Relaxed surfaces of Zr2CuAl5 (P4/mmm)

Miller indices refer to the conventional cell with roughly a = 4.1 Å, c = 8.0 Å. A slab's termination, or an adsorbate's site, needn't be the most stable one. Unless it was free, the lattice is the bulk crystal's, which may come from another functional.

A (112) slab (25 Al, 5 Cu and 10 Zr atoms), relaxed in r2SCAN:
40
Lattice="5.7501 0 0 0 9.8848 0 0 0 24.4541" pbc="T T F"
Al 1.421 0.731 7.42
Al 4.329 0.731 7.42
Al 2.875 3.199 7.381
Al 1.485 5.66 7.416
Al 4.265 5.66 7.416
Zr 2.875 8.148 7.552
Zr 0 3.222 7.715
Cu 0 8.422 7.757
Zr 0 6.552 9.776
Al 1.459 8.984 9.834
Al 4.291 8.984 9.834
Al 0 1.569 9.908
Al 1.464 4.141 9.922
Al 4.286 4.141 9.922
Cu 2.875 6.588 9.892
Zr 2.875 1.621 9.976
Al 1.43 7.263 12.121
Al 4.32 7.263 12.121
Cu 0 4.867 12.227
Zr 2.875 4.867 12.227
Zr 0 9.81 12.227
Al 2.875 9.81 12.227
Al 1.43 2.471 12.333
Al 4.32 2.471 12.333
Al 1.464 5.594 14.532
Al 4.286 5.594 14.532
Zr 2.875 8.114 14.478
Al 0 8.166 14.546
Al 1.459 0.751 14.62
Al 4.291 0.751 14.62
Cu 2.875 3.147 14.562
Zr 0 3.183 14.678
Cu 0 1.313 16.697
Zr 0 6.512 16.739
Zr 2.875 1.587 16.902
Al 1.485 4.074 17.038
Al 4.265 4.074 17.038
Al 1.421 9.004 17.034
Al 4.329 9.004 17.034
Al 2.875 6.536 17.074

A (100) slab (15 Al, 3 Cu and 6 Zr atoms), relaxed in r2SCAN with the first 8 atoms held:
24
Lattice="4.066 0 0 0 8.0403 0 0 0 25.1649" pbc="T T F"
Zr 0 0 11.566
Al 2.033 1.924 11.566
Zr 0 4.02 11.566
Al 2.033 6.116 11.566
Cu 2.033 0 13.599
Al 0 1.924 13.599
Al 2.033 4.02 13.599
Al 0 6.116 13.599
Zr 0 0 7.446
Al 2.033 1.97 7.543
Al 2.033 6.071 7.543
Zr 0 4.02 7.619
Cu 2.033 0 9.454
Al 0 1.918 9.519
Al 2.033 4.02 9.545
Al 0 6.123 9.519
Zr 0 0 15.645
Zr 0 4.02 15.559
Al 2.033 1.978 15.717
Al 2.033 6.062 15.717
Cu 2.033 0 17.521
Al 0 1.99 17.705
Al 2.033 4.02 17.736
Al 0 6.05 17.705

A (223) slab (45 Al, 9 Cu and 18 Zr atoms), relaxed in r2SCAN with the first 28 atoms held:
72
Lattice="5.7501 0 0 2.8751 18.2477 0 0 0 26.044" pbc="T T F"
Al 4.313 9.461 10.943
Al 7.188 9.461 10.943
Cu 2.875 7.085 11.3
Zr 5.75 7.085 11.3
Al 1.438 4.71 11.658
Al 4.313 4.71 11.658
Zr 2.875 2.184 11.934
Al 5.75 2.184 11.934
Al 4.313 17.905 12.21
Al 7.188 17.905 12.21
Zr 2.875 15.53 12.567
Cu 5.75 15.53 12.567
Al 4.313 13.155 12.925
Al 7.188 13.155 12.925
Al 2.875 10.628 13.201
Zr 5.75 10.628 13.201
Al 1.438 8.102 13.477
Al 4.313 8.102 13.477
Zr 2.875 5.726 13.834
Cu 5.75 5.726 13.834
Al 1.438 3.351 14.191
Al 4.313 3.351 14.191
Al 2.875 0.825 14.467
Zr 5.75 0.825 14.467
Al 4.313 16.546 14.744
Al 7.188 16.546 14.744
Cu 2.875 14.171 15.101
Zr 5.75 14.171 15.101
Zr 2.875 18.191 7.561
Al 4.263 15.742 7.718
Al 7.239 15.742 7.718
Cu 5.754 17.91 7.692
Al 2.875 13.269 7.966
Al 4.339 10.802 8.317
Al 7.161 10.801 8.317
Zr 5.75 13.331 8.294
Zr 2.875 8.397 8.771
Al 1.471 5.948 9.029
Al 4.28 5.948 9.028
Cu 5.75 8.615 8.962
Al 2.875 3.533 9.231
Zr 5.75 3.513 9.508
Al 1.457 1.072 9.623
Al 4.292 1.072 9.623
Cu 2.876 16.923 10
Zr 5.75 16.874 10.037
Al 4.283 14.496 10.371
Al 7.218 14.495 10.371
Al 5.75 11.941 10.668
Zr 2.875 11.99 10.726
Al 4.293 11.773 15.453
Al 7.207 11.773 15.452
Zr 2.875 9.262 15.677
Al 5.75 9.315 15.741
Al 1.452 6.781 15.994
Al 4.298 6.781 15.995
Zr 5.75 4.394 16.314
Cu 2.875 4.281 16.64
Al 1.48 2.015 16.85
Al 4.271 2.014 16.849
Zr 5.75 17.738 16.854
Al 2.875 17.795 17.196
Cu 5.75 12.631 17.427
Al 4.275 15.328 17.388
Al 7.225 15.328 17.391
Zr 2.875 12.856 17.615
Zr 5.75 7.933 18.138
Al 4.333 10.441 18.074
Al 7.168 10.441 18.074
Al 1.51 5.515 18.41
Al 4.24 5.516 18.41
Al 2.875 7.954 18.469

A (214) slab (40 Al, 8 Cu and 16 Zr atoms), relaxed in r2SCAN with the first 24 atoms held:
64
Lattice="9.0917 0 0 3.6367 10.842 0 0 0 25.2287" pbc="T T F"
Al 2.728 2.233 10.871
Zr 3.637 4.879 10.929
Zr 5.455 10.3 10.929
Al 4.546 7.526 10.986
Al 5.455 2.843 11.545
Al 4.546 0.068 11.603
Cu 6.364 5.489 11.603
Al 7.273 8.136 11.661
Al 8.183 3.452 12.22
Zr 7.273 0.678 12.277
Zr 9.092 6.099 12.277
Al 10.001 8.746 12.335
Al 1.818 4.062 12.894
Al 0.909 1.288 12.951
Cu 2.728 6.709 12.951
Al 3.637 9.356 13.009
Zr 3.637 1.898 13.626
Al 4.546 4.672 13.568
Zr 5.455 7.319 13.626
Al 6.364 9.966 13.683
Al 7.273 5.282 14.242
Al 6.364 2.508 14.3
Cu 8.183 7.929 14.3
Al 9.092 10.576 14.358
Al 9.266 4.596 7.743
Al 10.103 7.271 7.677
Al 11.05 10.053 7.684
Cu 8.33 1.643 7.9
Al 4.621 10.589 8.043
Al 2.772 5.173 8.099
Zr 1.843 2.466 8.235
Zr 3.648 7.909 8.397
Al 6.405 8.489 8.74
Al 3.666 0.384 8.772
Al 5.489 5.784 8.844
Cu 4.493 2.962 9.106
Al 6.25 1.031 9.267
Al 8.155 6.371 9.437
Zr 7.279 3.667 9.53
Zr 9.096 9.096 9.664
Al 9.121 1.63 10.242
Cu 10.005 4.229 10.305
Al 10.899 6.901 10.308
Al 11.831 9.736 10.287
Zr 9.112 3.11 14.891
Al 9.988 5.868 14.926
Al 8.211 0.362 15.02
Zr 10.896 8.526 14.975
Cu 4.594 9.248 15.593
Al 1.84 0.969 15.754
Al 2.743 3.654 15.758
Al 3.681 6.551 15.754
Zr 5.458 4.33 16.204
Zr 7.278 9.729 16.334
Al 6.351 7.068 16.41
Al 4.627 1.562 16.466
Cu 10.07 10.517 16.79
Al 8.976 7.553 16.988
Al 7.238 2.152 17.098
Al 8.119 4.912 17.094
Zr 0.02 0.044 17.65
Zr 10.866 5.523 17.578
Al 9.854 2.821 17.78
Al 11.461 8.344 17.798

A (213) slab (70 Al, 14 Cu and 28 Zr atoms), relaxed in r2SCAN:
112
Lattice="9.8848 0 0 3.3449 17.8732 0 0 0 25.533" pbc="T T F"
Zr 6.599 0.517 7.646
Al 12.398 16.985 7.791
Al 10.83 8.08 7.879
Cu 3.185 9.368 7.852
Al 7.615 16.861 7.925
Al 5.847 8.017 8.026
Al 10.009 15.607 8.177
Zr 5.06 15.734 8.249
Zr 3.383 6.738 8.256
Al 8.342 6.709 8.256
Al 10.796 5.321 8.504
Al 5.886 5.395 8.492
Al 7.481 14.241 8.531
Al 12.501 14.276 8.556
Zr 8.301 3.994 9.145
Al 2.636 11.575 9.149
Al 0.963 2.655 9.215
Cu 3.197 4.026 9.156
Cu 4.904 13.022 9.168
Zr 9.995 12.954 9.186
Al 5.755 2.656 9.27
Al 7.548 11.504 9.339
Zr 3.377 1.162 9.607
Al 9.996 10.157 9.621
Al 8.361 1.218 9.653
Zr 5.036 10.154 9.719
Al 7.491 8.793 10.048
Al 4.251 17.721 10.016
Al 2.608 8.735 10.149
Al 9.11 17.709 10.198
Cu 4.985 7.401 10.522
Cu 6.649 16.322 10.502
Zr 9.967 7.407 10.618
Zr 11.615 16.345 10.613
Al 2.571 5.979 10.834
Al 4.257 14.953 10.836
Al 7.424 6.052 10.891
Al 9.084 14.966 10.919
Zr 5.013 4.625 11.188
Zr 6.689 13.531 11.238
Al 9.993 4.608 11.257
Al 11.675 13.562 11.288
Al 2.603 3.161 11.538
Al 4.257 12.14 11.562
Al 7.403 3.222 11.692
Al 9.099 12.168 11.736
Cu 4.986 1.849 11.971
Zr 9.932 1.832 12.002
Cu 6.682 10.776 12.02
Zr 11.63 10.781 12.033
Al 2.606 0.432 12.265
Al 4.294 9.376 12.321
Al 9.095 9.429 12.439
Al 7.418 0.479 12.461
Al 1.747 7.998 12.766
Zr 6.69 7.998 12.766
Al 3.42 16.934 12.766
Zr 8.362 16.934 12.766
Al 4.285 6.566 13.094
Al 5.962 15.517 13.072
Al 9.086 6.619 13.212
Al 10.774 15.563 13.268
Zr 1.749 5.215 13.5
Cu 6.698 5.22 13.513
Zr 3.448 14.164 13.531
Cu 8.394 14.146 13.562
Al 4.281 3.828 13.797
Al 5.976 12.773 13.841
Al 9.123 3.855 13.971
Al 10.776 12.835 13.995
Al 1.705 2.433 14.245
Zr 6.691 2.464 14.295
Al 3.387 11.387 14.276
Zr 8.366 11.37 14.345
Al 4.295 1.029 14.614
Al 5.956 9.943 14.642
Al 9.123 1.043 14.697
Al 10.808 10.016 14.699
Zr 3.413 8.589 14.915
Zr 5.109 17.524 14.92
Cu 8.394 8.594 15.011
Cu 10.076 17.546 15.031
Al 7.614 16.159 15.335
Al 10.772 7.26 15.384
Al 5.888 7.202 15.485
Al 12.474 16.147 15.517
Zr 8.344 5.841 15.814
Al 3.383 5.838 15.912
Al 5.019 14.777 15.88
Zr 10.003 14.833 15.926
Al 5.831 4.492 16.194
Zr 3.385 3.041 16.347
Al 2.532 13.34 16.318
Al 7.625 13.339 16.263
Cu 8.476 2.973 16.365
Al 0.859 4.42 16.384
Zr 5.079 12.001 16.388
Cu 10.183 11.969 16.377
Al 0.878 1.719 16.977
Al 5.898 1.754 17.001
Al 7.494 10.601 17.041
Al 2.583 10.674 17.029
Zr 8.32 0.261 17.284
Al 5.038 9.286 17.277
Zr 9.996 9.258 17.277
Al 3.37 0.388 17.356
Al 7.533 7.978 17.507
Al 9.109 17.007 17.608
Cu 10.194 6.627 17.681
Al 2.55 7.915 17.654
Al 4.327 16.884 17.742
Zr 6.781 15.479 17.887

A (223) slab (45 Al, 9 Cu and 18 Zr atoms), relaxed in r2SCAN with the first 28 atoms held:
72
Lattice="5.7501 0 0 2.8751 18.2477 0 0 0 26.1251" pbc="T T F"
Al 4.313 13.155 11.024
Al 7.188 13.155 11.024
Al 2.875 10.628 11.3
Zr 5.75 10.628 11.3
Al 1.438 8.102 11.577
Al 4.313 8.102 11.577
Zr 2.875 5.726 11.934
Cu 5.75 5.726 11.934
Al 1.438 3.351 12.291
Al 4.313 3.351 12.291
Al 2.875 0.825 12.567
Zr 5.75 0.825 12.567
Al 4.313 16.546 12.843
Al 7.188 16.546 12.843
Cu 2.875 14.171 13.201
Zr 5.75 14.171 13.201
Al 4.313 11.796 13.558
Al 7.188 11.796 13.558
Zr 2.875 9.269 13.834
Al 5.75 9.269 13.834
Al 1.438 6.743 14.11
Al 4.313 6.743 14.11
Cu 2.875 4.367 14.467
Zr 5.75 4.367 14.467
Al 1.438 1.992 14.825
Al 4.313 1.992 14.825
Al 2.875 17.713 15.101
Zr 5.75 17.713 15.101
Al 2.875 3.426 7.436
Zr 5.75 3.528 7.632
Al 1.399 1.026 7.748
Al 4.351 1.026 7.748
Zr 5.75 16.849 8.137
Cu 2.875 17.11 8.318
Al 4.354 14.372 8.352
Al 7.146 14.372 8.351
Al 5.75 11.913 8.583
Al 4.271 9.444 8.948
Al 7.228 9.444 8.948
Zr 2.875 11.971 8.917
Zr 5.75 7.031 9.349
Cu 2.875 7.245 9.576
Al 1.479 4.699 9.685
Al 4.271 4.7 9.685
Al 5.75 2.158 10.045
Zr 2.875 2.189 10.129
Al 4.33 17.938 10.312
Al 7.17 17.938 10.312
Zr 2.876 15.534 10.598
Cu 5.75 15.583 10.668
Al 4.344 15.196 15.406
Al 7.156 15.197 15.406
Cu 5.75 12.744 15.729
Zr 2.874 12.835 15.787
Al 4.328 10.439 16.057
Al 7.173 10.438 16.057
Zr 5.75 7.932 16.268
Al 2.875 7.846 16.531
Al 1.469 5.458 16.736
Al 4.281 5.46 16.734
Cu 5.751 2.859 16.818
Zr 2.876 3.035 17.002
Al 1.399 0.655 17.463
Al 4.352 0.655 17.462
Zr 2.876 16.376 17.494
Al 5.751 16.437 17.834
Cu 2.876 11.311 18.095
Al 4.346 13.977 18.054
Al 7.155 13.978 18.055
Zr 5.751 11.537 18.254
Al 1.491 9.173 18.479
Al 4.26 9.173 18.478

A (114) slab (35 Al, 7 Cu and 14 Zr atoms), relaxed in r2SCAN:
56
Lattice="5.7501 0 0 0 14.0322 0 0 0 26.3909" pbc="T T F"
Al 1.325 2.299 7.634
Al 4.425 2.299 7.634
Zr 0 4.644 8.206
Al 2.875 11.713 8.243
Zr 0 11.57 8.395
Cu 2.875 4.644 8.469
Al 1.485 6.903 8.925
Al 4.265 6.903 8.925
Al 1.431 13.942 8.987
Al 4.319 13.942 8.987
Al 0 9.159 9.792
Zr 2.875 2.218 9.889
Zr 2.875 9.272 9.92
Cu 0 2.341 10.018
Al 1.426 4.561 10.645
Al 4.324 4.561 10.645
Al 1.453 11.632 10.785
Al 4.298 11.632 10.785
Al 2.875 6.901 11.511
Zr 0 13.927 11.512
Zr 0 6.898 11.592
Cu 2.875 13.934 11.554
Al 1.438 2.179 12.302
Al 4.312 2.179 12.302
Al 1.427 9.275 12.441
Al 4.323 9.275 12.441
Al 0 4.554 13.195
Zr 2.875 4.554 13.195
Cu 0 11.57 13.195
Zr 2.875 11.57 13.195
Al 1.427 13.865 13.95
Al 4.323 13.865 13.95
Al 1.438 6.929 14.088
Al 4.312 6.929 14.088
Zr 0 2.21 14.799
Cu 2.875 9.206 14.837
Al 2.875 2.207 14.88
Zr 0 9.214 14.879
Al 1.453 11.509 15.606
Al 4.298 11.509 15.606
Al 1.426 4.547 15.746
Al 4.324 4.547 15.746
Cu 0 6.767 16.373
Zr 2.875 6.891 16.502
Zr 2.875 13.869 16.471
Al 0 13.981 16.599
Al 1.431 9.198 17.404
Al 4.319 9.198 17.404
Al 1.485 2.205 17.466
Al 4.265 2.205 17.466
Cu 2.875 4.465 17.922
Zr 0 11.57 17.995
Al 2.875 11.427 18.148
Zr 0 4.465 18.185
Al 1.325 6.809 18.757
Al 4.425 6.809 18.757

A (312) slab (45 Al, 9 Cu and 18 Zr atoms), relaxed in r2SCAN:
72
Lattice="9.8848 0 0 3.195 10.9802 0 0 0 24.8496" pbc="T T F"
Al 4.106 6.371 7.523
Al 7.597 0.747 7.625
Al 3.264 3.49 7.58
Zr 8.153 3.545 7.555
Al 2.187 1.018 7.686
Al 9.194 6.162 7.687
Zr 9.777 9.006 7.656
Cu 4.819 8.877 7.805
Al 7.216 9.751 8.547
Al 10.691 4.121 8.632
Al 5.699 4.288 8.6
Zr 6.618 6.957 8.649
Al 11.559 7.036 8.638
Al 12.375 9.779 8.579
Zr 4.948 1.505 8.778
Cu 9.812 1.548 8.751
Al 7.452 2.318 9.944
Zr 3.247 5.017 10.02
Cu 8.175 4.968 9.977
Al 4.148 7.756 9.975
Al 8.927 7.758 10.016
Zr 4.869 10.502 9.975
Al 9.806 10.506 9.98
Al 2.453 2.241 10.094
Al 9.131 0.3 11.129
Al 10.596 5.734 11.144
Al 5.817 5.788 11.137
Cu 6.53 8.472 11.143
Al 4.092 0.189 11.198
Al 4.954 3.024 11.19
Zr 9.876 3.016 11.214
Zr 11.474 8.507 11.224
Cu 1.672 1.019 12.425
Zr 6.615 1.019 12.425
Al 7.474 3.807 12.386
Al 3.27 6.509 12.425
Zr 8.212 6.509 12.425
Al 4.145 9.263 12.379
Al 2.395 3.755 12.47
Al 8.951 9.211 12.463
Zr 4.951 4.511 13.625
Zr 6.549 10.002 13.635
Al 4.099 1.738 13.72
Al 9.137 1.849 13.652
Cu 9.895 4.546 13.707
Al 10.607 7.23 13.712
Al 5.829 7.284 13.706
Al 11.471 9.995 13.659
Al 7.497 5.26 14.834
Zr 3.293 8.001 14.83
Al 4.087 10.777 14.756
Zr 1.671 2.516 14.875
Al 6.619 2.512 14.87
Al 2.392 5.262 14.875
Cu 8.25 8.05 14.872
Al 8.973 10.7 14.906
Cu 3.418 0.49 16.099
Zr 8.282 0.533 16.071
Al 4.866 5.982 16.211
Zr 9.806 6.061 16.201
Al 10.726 8.73 16.249
Al 5.734 8.897 16.218
Al 4.049 3.24 16.27
Al 9.209 3.267 16.302
Cu 1.721 4.141 17.044
Al 1.158 1.02 17.164
Al 5.632 1.291 17.225
Zr 6.647 4.012 17.193
Al 7.23 6.856 17.163
Al 2.434 6.647 17.326
Al 3.276 9.529 17.27
Zr 8.272 9.474 17.294

A (113) slab (60 Al, 12 Cu and 24 Zr atoms), relaxed in r2SCAN:
96
Lattice="5.7501 0 0 0 23.583 0 0 0 26.7625" pbc="T T F"
Al 2.875 2.806 7.479
Zr 0 2.677 7.645
Al 1.462 5.122 7.894
Al 4.288 5.122 7.894
Al 1.321 16.984 8.177
Al 4.429 16.984 8.177
Zr 0 19.392 8.424
Zr 2.875 7.54 8.475
Cu 0 7.74 8.721
Cu 2.875 19.448 8.688
Al 1.421 9.98 8.818
Al 4.33 9.98 8.818
Al 1.479 21.74 8.837
Al 4.271 21.74 8.837
Al 2.875 12.421 9.309
Al 0 0.505 9.378
Zr 2.875 0.639 9.499
Zr 0 12.37 9.609
Al 1.442 14.813 9.859
Al 4.308 14.813 9.859
Al 1.458 3.122 9.995
Al 4.292 3.122 9.995
Zr 0 5.518 10.366
Zr 2.875 17.234 10.411
Cu 2.875 5.548 10.478
Cu 0 17.384 10.53
Al 1.458 7.886 10.875
Al 4.292 7.886 10.875
Al 1.425 19.664 10.852
Al 4.325 19.664 10.852
Al 0 10.289 11.423
Al 2.875 22.102 11.396
Zr 2.875 10.33 11.489
Zr 0 22.107 11.489
Al 1.43 0.992 11.965
Al 4.32 0.992 11.965
Al 1.457 12.796 11.988
Al 4.293 12.796 11.988
Cu 2.875 15.116 12.325
Cu 0 3.407 12.385
Zr 2.875 3.358 12.402
Zr 0 15.165 12.361
Al 1.433 5.749 12.793
Al 4.317 5.749 12.793
Al 1.435 17.537 12.807
Al 4.315 17.537 12.807
Zr 0 8.221 13.392
Al 2.875 8.236 13.388
Al 0 20.003 13.374
Zr 2.875 20.017 13.371
Al 1.44 10.702 13.956
Al 4.31 10.702 13.956
Al 1.442 22.49 13.969
Al 4.308 22.49 13.969
Cu 2.875 1.249 14.378
Zr 0 1.298 14.361
Cu 0 13.123 14.437
Zr 2.875 13.074 14.401
Al 1.445 3.664 14.797
Al 4.306 3.664 14.797
Al 1.418 15.443 14.774
Al 4.332 15.443 14.774
Zr 2.875 6.132 15.273
Zr 0 17.908 15.273
Al 2.875 17.95 15.34
Al 0 6.136 15.366
Al 1.45 8.575 15.91
Al 4.3 8.575 15.91
Al 1.417 20.352 15.888
Al 4.333 20.352 15.888
Cu 2.875 10.855 16.232
Cu 0 22.691 16.285
Zr 0 11.005 16.352
Zr 2.875 22.721 16.397
Al 1.417 1.533 16.768
Al 4.333 1.533 16.768
Al 1.433 13.425 16.904
Al 4.318 13.425 16.904
Zr 2.875 15.869 17.154
Zr 0 4.017 17.263
Al 2.875 4.15 17.385
Al 0 15.818 17.453
Al 1.396 6.499 17.926
Al 4.354 6.499 17.926
Al 1.454 18.259 17.945
Al 4.296 18.259 17.945
Cu 2.875 20.498 18.041
Cu 0 8.791 18.075
Zr 2.875 8.846 18.338
Zr 0 20.699 18.287
Al 1.554 11.255 18.585
Al 4.196 11.255 18.585
Al 1.413 23.117 18.869
Al 4.337 23.117 18.869
Zr 2.875 1.979 19.118
Al 0 1.85 19.284

A (212) slab (35 Al, 7 Cu and 14 Zr atoms), relaxed in r2SCAN with the first 24 atoms held:
56
Lattice="9.0099 0 0 -1.8349 8.9047 0 0 0 25.8397" pbc="T T F"
Cu 6.258 0.361 10.849
Al 7.975 2.572 10.814
Al 0.835 4.813 10.849
Al 2.706 7.055 10.884
Al 7.057 5.167 11.642
Al 3.623 0.747 11.713
Zr 5.34 2.957 11.677
Zr -0.082 7.409 11.677
Al 0.835 1.1 12.506
Al 2.706 3.342 12.541
Cu 4.423 5.553 12.506
Al 6.14 7.763 12.47
Al 7.057 1.454 13.299
Zr -0.082 3.696 13.334
Zr 3.505 8.148 13.334
Al 1.788 5.938 13.369
Al 6.14 4.05 14.127
Cu 4.423 1.84 14.162
Al -1 6.292 14.162
Al 0.871 8.534 14.198
Al 1.788 2.225 15.026
Zr 3.505 4.435 14.991
Al 5.222 6.646 14.955
Zr 7.093 8.888 14.991
Al 2.414 3.155 7.391
Al 0.708 1.162 7.459
Cu 6.296 8.084 7.821
Al 4.709 4.293 7.927
Al -0.079 3.791 8.229
Zr 7.072 1.613 8.357
Al 3.519 8.277 8.403
Zr 1.919 5.843 8.467
Al -0.974 6.319 8.895
Al 0.799 8.487 9.022
Al 4.393 1.778 9.129
Cu 6.652 4.167 9.302
Zr 5.317 6.607 9.901
Al 8.889 0.01 10.002
Zr 1.744 2.193 10.107
Al 3.508 4.475 10.275
Al 6.155 0.321 15.778
Al 8.039 2.583 15.809
Al 0.849 4.847 15.839
Cu 2.569 7.035 15.827
Zr 7.117 5.173 16.602
Zr 3.542 0.696 16.723
Al 5.219 2.976 16.714
Al -0.119 7.446 16.745
Cu 2.469 3.329 17.315
Al 4.368 5.52 17.549
Al 0.857 1.118 17.59
Al 6.233 7.747 17.606
Zr 7.085 1.461 18.149
Al 0.063 3.591 18.238
Zr 1.668 5.96 18.242
Al 3.597 8.007 18.226
